Relaxed surfaces of HfN2Y2OCaC (P4/nmm)

Miller indices refer to the conventional cell with roughly a = 3.4 Å, c = 19.4 Å. A slab's termination, or an adsorbate's site, needn't be the most stable one. Unless it was free, the lattice is the bulk crystal's, which may come from another functional.

A (001) slab with Ca2O2 beyond the crystal's formula (2 C, 4 Ca, 2 Hf, 4 N, 4 O and 4 Y atoms), relaxed in r2SCAN:
20
Lattice="3.3911 0 0 0 3.3911 0 0 0 37.0934" pbc="T T F"
Ca 0.848 0.848 7.709
O 2.543 2.543 7.723
O 0.848 0.848 10.086
Ca 2.543 2.543 10.072
Y 0.848 0.848 12.53
N 2.543 2.543 12.541
N 0.848 0.848 15.037
Y 2.543 2.543 14.994
Hf 0.848 0.848 17.386
C 2.543 2.543 17.428
C 0.848 0.848 19.665
Hf 2.543 2.543 19.708
Y 0.848 0.848 22.099
N 2.543 2.543 22.057
N 0.848 0.848 24.553
Y 2.543 2.543 24.564
Ca 0.848 0.848 27.021
O 2.543 2.543 27.008
O 0.848 0.848 29.37
Ca 2.543 2.543 29.384

A (001) slab (2 C, 2 Ca, 2 Hf, 4 N, 2 O and 4 Y atoms), relaxed in r2SCAN:
16
Lattice="3.3911 0 0 0 3.3911 0 0 0 32.2445" pbc="T T F"
O 0.848 0.848 7.74
Ca 2.543 2.543 7.681
Y 0.848 0.848 10.102
N 2.543 2.543 10.105
N 0.848 0.848 12.619
Y 2.543 2.543 12.571
Hf 0.848 0.848 14.962
C 2.543 2.543 15.003
C 0.848 0.848 17.241
Hf 2.543 2.543 17.283
N 2.543 2.543 19.626
Y 0.848 0.848 19.674
N 0.848 0.848 22.14
Y 2.543 2.543 22.142
O 2.543 2.543 24.504
Ca 0.848 0.848 24.563
